Relaxed structures from a DFT study of Al(N(CH3)2)(acac) adsorbed on Al/Rh-terminated RhAl(110)

They can include metastable forms and reference structures, such as a clean host or a free molecule. Learned potentials proposed many of the starting structures, and made any amorphous part.

A slab (Al57C7H13NO2Rh56), relaxed in rev-vdW-DF2 with the first 56 atoms held:
136
Lattice="14.6469 0 0 -4.8823 12.0831 0 0 0 25" pbc="T T F"
Al 3.662 0 6
Al 10.985 0 6
Rh 1.221 0.863 6
Rh 8.544 0.863 6
Al 6.103 1.726 6
Al 13.426 1.726 6
Rh 3.662 2.589 6
Rh 10.985 2.589 6
Al 1.221 3.452 6
Al 8.544 3.452 6
Rh -1.221 4.315 6
Rh 6.103 4.315 6
Al 3.662 5.178 6
Al 10.985 5.178 6
Rh 1.221 6.042 6
Rh 8.544 6.042 6
Al -1.221 6.905 6
Al 6.103 6.905 6
Rh 3.662 7.768 6
Rh 10.985 7.768 6
Al 1.221 8.631 6
Al 8.544 8.631 6
Rh -1.221 9.494 6
Rh 6.103 9.494 6
Al -3.662 10.357 6
Al 3.662 10.357 6
Rh 1.221 11.22 6
Rh 8.544 11.22 6
Al 0 0 8.114
Al 7.323 0 8.114
Rh 4.882 0.863 8.114
Rh 12.206 0.863 8.114
Al 2.441 1.726 8.114
Al 9.765 1.726 8.114
Rh 0 2.589 8.114
Rh 7.323 2.589 8.114
Al 4.882 3.452 8.114
Al 12.206 3.452 8.114
Rh 2.441 4.315 8.114
Rh 9.765 4.315 8.114
Al 0 5.178 8.114
Al 7.323 5.178 8.114
Rh -2.441 6.042 8.114
Rh 4.882 6.042 8.114
Al 2.441 6.905 8.114
Al 9.765 6.905 8.114
Rh 0 7.768 8.114
Rh 7.323 7.768 8.114
Al -2.441 8.631 8.114
Al 4.882 8.631 8.114
Rh 2.441 9.494 8.114
Rh 9.765 9.494 8.114
Al 0 10.357 8.114
Al 7.323 10.357 8.114
Rh -2.441 11.22 8.114
Rh 4.882 11.22 8.114
Al 3.658 0 10.244
Al 10.977 0.006 10.245
Rh 1.219 0.863 10.184
Rh 8.543 0.875 10.179
Al 6.087 1.713 10.216
Al 13.424 1.726 10.239
Rh 3.661 2.591 10.185
Rh 10.982 2.586 10.192
Al 1.224 3.454 10.244
Al 8.564 3.452 10.233
Rh -1.216 4.317 10.184
Rh 6.108 4.308 10.17
Al 3.667 5.182 10.242
Al 10.986 5.174 10.238
Rh 1.222 6.042 10.183
Rh 8.543 6.044 10.18
Al -1.219 6.904 10.241
Al 6.1 6.902 10.24
Rh 3.657 7.776 10.178
Rh 10.986 7.766 10.183
Al 1.22 8.63 10.242
Al 8.544 8.629 10.243
Rh -1.224 9.494 10.183
Rh 6.109 9.487 10.176
Al -3.664 10.357 10.242
Al 3.664 10.364 10.236
Rh 1.216 11.218 10.183
Rh 8.545 11.218 10.179
Rh 4.883 0.867 12.241
Rh 12.197 0.864 12.243
Rh 0.003 2.588 12.248
Rh 7.317 2.592 12.249
Rh 9.757 4.307 12.239
Rh -2.441 6.038 12.245
Rh 4.882 6.047 12.244
Rh -0.001 7.766 12.248
Rh 2.442 9.502 12.246
Rh 9.765 9.493 12.249
Rh 4.884 11.225 12.234
Rh 2.454 4.32 12.25
Rh 7.32 7.758 12.25
Rh -2.445 11.221 12.252
Al 7.346 0.018 12.382
Al 14.635 0.001 12.417
Al 2.443 1.734 12.41
Al 12.203 3.439 12.386
Al 4.907 3.465 12.437
Al 0.008 5.177 12.419
Al 7.307 5.162 12.413
Al 2.446 6.912 12.423
Al 9.757 6.898 12.408
Al -2.442 8.629 12.415
Al 4.882 8.636 12.413
Al 0.003 10.357 12.408
Al 7.32 10.353 12.406
Al 9.776 1.706 12.82
Al 7.682 2.462 14.608
N 9.5 1.877 14.874
H 10.21 3.884 14.967
H 4.17 11.899 15.163
H 4.103 0.306 15.315
H 11.42 2.646 15.405
H 5.586 6.079 15.365
H 10.73 0.276 15.546
C 10.352 2.92 15.486
C 9.678 0.604 15.608
O 6.621 1.342 15.606
O 7.3 3.948 15.617
C 5.464 1.75 16.027
C 6.087 4.146 16.043
C 5.149 3.11 16.187
C 4.458 0.683 16.295
C 5.727 5.563 16.336
H 4.148 3.369 16.529
H 10.102 3.054 16.554
H 9.401 0.72 16.671
H 6.559 6.066 16.846
H 0.052 11.918 16.807
H 3.596 1.046 16.865
H 4.802 5.653 16.917

A slab (Al57C7H13NO2Rh56), relaxed in rev-vdW-DF2 with the first 56 atoms held:
136
Lattice="14.6469 0 0 -4.8823 12.0831 0 0 0 25" pbc="T T F"
Al 3.662 0 6
Al 10.985 0 6
Rh 1.221 0.863 6
Rh 8.544 0.863 6
Al 6.103 1.726 6
Al 13.426 1.726 6
Rh 3.662 2.589 6
Rh 10.985 2.589 6
Al 1.221 3.452 6
Al 8.544 3.452 6
Rh -1.221 4.315 6
Rh 6.103 4.315 6
Al 3.662 5.178 6
Al 10.985 5.178 6
Rh 1.221 6.042 6
Rh 8.544 6.042 6
Al -1.221 6.905 6
Al 6.103 6.905 6
Rh 3.662 7.768 6
Rh 10.985 7.768 6
Al 1.221 8.631 6
Al 8.544 8.631 6
Rh -1.221 9.494 6
Rh 6.103 9.494 6
Al -3.662 10.357 6
Al 3.662 10.357 6
Rh 1.221 11.22 6
Rh 8.544 11.22 6
Al 0 0 8.114
Al 7.323 0 8.114
Rh 4.882 0.863 8.114
Rh 12.206 0.863 8.114
Al 2.441 1.726 8.114
Al 9.765 1.726 8.114
Rh 0 2.589 8.114
Rh 7.323 2.589 8.114
Al 4.882 3.452 8.114
Al 12.206 3.452 8.114
Rh 2.441 4.315 8.114
Rh 9.765 4.315 8.114
Al 0 5.178 8.114
Al 7.323 5.178 8.114
Rh -2.441 6.042 8.114
Rh 4.882 6.042 8.114
Al 2.441 6.905 8.114
Al 9.765 6.905 8.114
Rh 0 7.768 8.114
Rh 7.323 7.768 8.114
Al -2.441 8.631 8.114
Al 4.882 8.631 8.114
Rh 2.441 9.494 8.114
Rh 9.765 9.494 8.114
Al 0 10.357 8.114
Al 7.323 10.357 8.114
Rh -2.441 11.22 8.114
Rh 4.882 11.22 8.114
Al 3.667 0.004 10.242
Rh 1.222 0.864 10.183
Rh 8.543 0.866 10.179
Al 6.1 1.725 10.24
Al 13.428 1.726 10.241
Rh 3.657 2.598 10.178
Rh 10.986 2.588 10.183
Al 1.22 3.452 10.243
Al 8.544 3.451 10.243
Rh -1.224 4.316 10.183
Rh 6.109 4.309 10.176
Al 3.663 5.186 10.236
Al 10.983 5.178 10.242
Rh 1.216 6.04 10.183
Rh 8.545 6.039 10.179
Al -1.225 6.905 10.244
Al 6.095 6.911 10.245
Rh 3.66 7.78 10.179
Rh 10.984 7.768 10.184
Al 1.204 8.618 10.216
Al 8.542 8.631 10.239
Rh -1.221 9.495 10.185
Rh 6.1 9.49 10.191
Al -3.659 10.359 10.245
Al 3.683 10.357 10.232
Rh 1.225 11.213 10.169
Rh 8.549 11.222 10.184
Al 6.104 12.079 10.238
Rh 4.883 0.87 12.243
Rh 12.206 0.86 12.245
Rh -0.001 2.588 12.248
Rh 2.442 4.325 12.246
Rh 9.764 4.315 12.249
Rh 4.884 6.048 12.234
Rh 0.001 7.773 12.242
Rh 7.314 7.769 12.243
Rh 2.436 9.498 12.248
Rh 9.767 9.493 12.248
Rh 4.875 11.212 12.239
Rh 7.321 2.58 12.25
Rh 12.202 6.043 12.252
Rh -2.428 11.225 12.25
Al 2.446 1.735 12.422
Al 9.757 1.72 12.408
Al 4.882 3.459 12.413
Al 12.205 3.451 12.415
Al 0.003 5.18 12.409
Al 7.32 5.176 12.407
Al 2.463 6.925 12.385
Al 9.752 6.906 12.417
Al -2.439 8.64 12.41
Al 7.321 10.344 12.386
Al 0.026 10.371 12.438
Al -4.874 12.082 12.419
Al 2.426 12.069 12.408
Al 4.894 8.611 12.823
Al 2.814 9.413 14.608
N 4.619 8.79 14.877
H 5.375 10.78 14.976
H 4.12 6.74 15.165
H 5.684 1.015 15.31
H -0.798 7.348 15.343
H 6.556 9.513 15.407
H 5.808 7.157 15.549
C 5.495 9.811 15.491
C 4.765 7.512 15.611
O 1.726 8.341 15.627
O 2.472 10.929 15.589
C 0.578 8.788 16.034
C 1.266 11.166 16.015
C 0.299 10.158 16.171
C 5.826 0.512 16.288
C -0.456 7.752 16.317
H -0.694 10.45 16.506
H 5.251 9.947 16.56
H 4.489 7.635 16.673
H 6.677 1.005 16.779
H 4.911 0.634 16.878
H -0.009 6.912 16.866
H -1.322 8.151 16.856

A slab (Al57C7H13NO2Rh56), relaxed in rev-vdW-DF2 with the first 56 atoms held:
136
Lattice="14.6469 0 0 -4.8823 12.0831 0 0 0 25" pbc="T T F"
Al 3.662 0 6
Al 10.985 0 6
Rh 1.221 0.863 6
Rh 8.544 0.863 6
Al 6.103 1.726 6
Al 13.426 1.726 6
Rh 3.662 2.589 6
Rh 10.985 2.589 6
Al 1.221 3.452 6
Al 8.544 3.452 6
Rh -1.221 4.315 6
Rh 6.103 4.315 6
Al 3.662 5.178 6
Al 10.985 5.178 6
Rh 1.221 6.042 6
Rh 8.544 6.042 6
Al -1.221 6.905 6
Al 6.103 6.905 6
Rh 3.662 7.768 6
Rh 10.985 7.768 6
Al 1.221 8.631 6
Al 8.544 8.631 6
Rh -1.221 9.494 6
Rh 6.103 9.494 6
Al -3.662 10.357 6
Al 3.662 10.357 6
Rh 1.221 11.22 6
Rh 8.544 11.22 6
Al 0 0 8.114
Al 7.323 0 8.114
Rh 4.882 0.863 8.114
Rh 12.206 0.863 8.114
Al 2.441 1.726 8.114
Al 9.765 1.726 8.114
Rh 0 2.589 8.114
Rh 7.323 2.589 8.114
Al 4.882 3.452 8.114
Al 12.206 3.452 8.114
Rh 2.441 4.315 8.114
Rh 9.765 4.315 8.114
Al 0 5.178 8.114
Al 7.323 5.178 8.114
Rh -2.441 6.042 8.114
Rh 4.882 6.042 8.114
Al 2.441 6.905 8.114
Al 9.765 6.905 8.114
Rh 0 7.768 8.114
Rh 7.323 7.768 8.114
Al -2.441 8.631 8.114
Al 4.882 8.631 8.114
Rh 2.441 9.494 8.114
Rh 9.765 9.494 8.114
Al 0 10.357 8.114
Al 7.323 10.357 8.114
Rh -2.441 11.22 8.114
Rh 4.882 11.22 8.114
Al 10.986 0 10.241
Rh 1.216 0.871 10.178
Rh 8.544 0.861 10.183
Al 6.102 1.724 10.243
Al 13.426 1.725 10.242
Rh 3.668 2.582 10.176
Rh 10.982 2.589 10.183
Al 1.223 3.459 10.236
Al 8.542 3.452 10.242
Rh -1.225 4.313 10.183
Rh 6.104 4.313 10.179
Al 3.653 5.184 10.245
Al 10.981 5.178 10.243
Rh 8.542 6.042 10.185
Rh 1.22 6.054 10.178
Al -1.237 6.891 10.215
Al 6.1 6.904 10.239
Rh 3.659 7.764 10.192
Rh 10.984 7.769 10.184
Al 1.241 8.631 10.233
Al 8.547 8.633 10.244
Rh -1.216 9.486 10.17
Rh 6.107 9.495 10.184
Al -3.657 10.36 10.242
Al 3.663 10.353 10.238
Rh 1.219 11.223 10.18
Rh 8.545 11.22 10.183
Al -1.224 12.081 10.241
Rh 12.205 0.861 12.248
Rh 0 2.597 12.246
Rh 7.323 2.589 12.249
Rh 2.443 4.32 12.234
Rh -2.441 6.045 12.24
Rh 4.873 6.043 12.243
Rh -0.008 7.769 12.249
Rh 7.326 7.767 12.248
Rh 2.433 9.486 12.239
Rh -2.442 11.225 12.245
Rh 4.882 11.217 12.245
Rh 4.879 0.853 12.25
Rh 9.761 4.316 12.252
Rh 9.777 9.498 12.25
Al 0.005 0.007 12.423
Al 2.44 1.731 12.414
Al 9.764 1.724 12.415
Al 4.879 3.449 12.406
Al 12.209 3.452 12.407
Al 0.022 5.195 12.381
Al 7.311 5.18 12.417
Al 9.767 6.913 12.41
Al -2.418 8.642 12.436
Al 4.88 8.617 12.386
Al -0.017 10.34 12.414
Al 7.332 10.355 12.419
Al 2.433 12.077 12.408
Al 2.451 6.885 12.821
Al 0.346 7.618 14.608
N 2.172 7.057 14.874
H 2.855 9.073 14.96
H 1.755 4.99 15.166
H 11.441 5.399 15.284
H 4.08 7.854 15.404
H -1.825 11.185 15.361
H 3.425 5.475 15.549
C 3.009 8.113 15.484
C 2.369 5.788 15.61
O -0.698 6.471 15.592
O -0.07 9.09 15.625
C -1.865 6.853 16.009
C -1.291 9.261 16.04
C -2.208 8.206 16.173
C 11.796 5.765 16.268
C -1.683 10.669 16.332
H -3.216 8.443 16.508
H 2.757 8.248 16.55
H 2.089 5.902 16.673
H 12.289 4.917 16.763
H 10.93 6.104 16.848
H -2.616 10.738 16.903
H -0.867 11.189 16.853

A slab (Al57C7H13NO2Rh56), relaxed in rev-vdW-DF2 with the first 56 atoms held:
136
Lattice="14.6469 0 0 -4.8823 12.0831 0 0 0 25" pbc="T T F"
Al 3.662 0 6
Al 10.985 0 6
Rh 1.221 0.863 6
Rh 8.544 0.863 6
Al 6.103 1.726 6
Al 13.426 1.726 6
Rh 3.662 2.589 6
Rh 10.985 2.589 6
Al 1.221 3.452 6
Al 8.544 3.452 6
Rh -1.221 4.315 6
Rh 6.103 4.315 6
Al 3.662 5.178 6
Al 10.985 5.178 6
Rh 1.221 6.042 6
Rh 8.544 6.042 6
Al -1.221 6.905 6
Al 6.103 6.905 6
Rh 3.662 7.768 6
Rh 10.985 7.768 6
Al 1.221 8.631 6
Al 8.544 8.631 6
Rh -1.221 9.494 6
Rh 6.103 9.494 6
Al -3.662 10.357 6
Al 3.662 10.357 6
Rh 1.221 11.22 6
Rh 8.544 11.22 6
Al 0 0 8.114
Al 7.323 0 8.114
Rh 4.882 0.863 8.114
Rh 12.206 0.863 8.114
Al 2.441 1.726 8.114
Al 9.765 1.726 8.114
Rh 0 2.589 8.114
Rh 7.323 2.589 8.114
Al 4.882 3.452 8.114
Al 12.206 3.452 8.114
Rh 2.441 4.315 8.114
Rh 9.765 4.315 8.114
Al 0 5.178 8.114
Al 7.323 5.178 8.114
Rh -2.441 6.042 8.114
Rh 4.882 6.042 8.114
Al 2.441 6.905 8.114
Al 9.765 6.905 8.114
Rh 0 7.768 8.114
Rh 7.323 7.768 8.114
Al -2.441 8.631 8.114
Al 4.882 8.631 8.114
Rh 2.441 9.494 8.114
Rh 9.765 9.494 8.114
Al 0 10.357 8.114
Al 7.323 10.357 8.114
Rh -2.441 11.22 8.114
Rh 4.882 11.22 8.114
Al 3.673 0.008 10.23
Al 10.983 0.002 10.24
Rh 1.23 0.857 10.173
Rh 8.542 0.861 10.184
Al 6.099 1.722 10.245
Al 13.425 1.734 10.235
Rh 3.663 2.588 10.181
Rh 10.979 2.593 10.18
Al 8.541 3.45 10.242
Al 1.222 3.453 10.236
Rh -1.224 4.321 10.172
Rh 6.103 4.313 10.182
Al 3.661 5.177 10.243
Al 10.985 5.178 10.238
Rh 1.228 6.037 10.175
Rh 8.54 6.044 10.179
Al -1.215 6.905 10.236
Al 6.101 6.904 10.242
Rh 3.664 7.768 10.182
Rh 10.966 7.794 10.197
Al 1.22 8.63 10.237
Rh -1.224 9.508 10.171
Rh 6.104 9.492 10.183
Al 3.659 10.354 10.244
Rh 1.22 11.219 10.183
Rh 8.564 11.189 10.203
Al 8.547 8.634 10.279
Al -3.675 10.347 10.276
Rh 12.202 0.868 12.236
Rh 0.002 2.615 12.234
Rh 7.316 2.581 12.248
Rh 2.44 4.307 12.248
Rh 9.759 4.312 12.248
Rh -2.445 6.048 12.235
Rh 4.882 6.039 12.248
Rh 0.019 7.764 12.236
Rh 2.429 9.491 12.248
Rh 4.877 11.219 12.249
Rh 4.866 0.848 12.253
Rh 7.312 7.763 12.259
Al -2.384 8.623 12.347
Rh -2.465 11.203 12.294
Al -0.01 0.067 12.351
Al 2.436 1.711 12.429
Al 9.762 1.725 12.422
Al 4.87 3.447 12.414
Al 12.208 3.459 12.415
Al 0 5.19 12.417
Al 7.316 5.166 12.415
Al 2.445 6.894 12.427
Al 9.762 6.885 12.366
Al 4.863 8.63 12.421
Al -0.018 10.351 12.446
Al 7.305 10.37 12.383
Al 2.431 12.071 12.416
Rh 9.764 9.498 12.454
Al -3.368 10.784 14.517
N 9.968 9.432 14.759
H 11.422 7.872 14.91
H 8.347 10.775 15.091
H 0.641 2.823 15.205
H 9.743 7.355 15.217
H 7.944 9.043 15.293
O 0.758 0.148 15.372
C 10.464 8.183 15.357
C 8.723 9.809 15.455
O -2.017 10.592 15.748
H 0.605 11.344 15.909
C 1.482 1.043 15.972
C 0.819 2.359 16.196
C -1.453 11.63 16.282
C 2.808 0.804 16.366
H 10.622 8.317 16.445
H 8.904 9.898 16.544
H -0.172 2.205 16.649
H 3.358 1.618 16.837
H 1.42 3.039 16.81
C -0.063 11.421 16.786
H 0.003 10.464 17.322
H 5.167 0.16 17.422
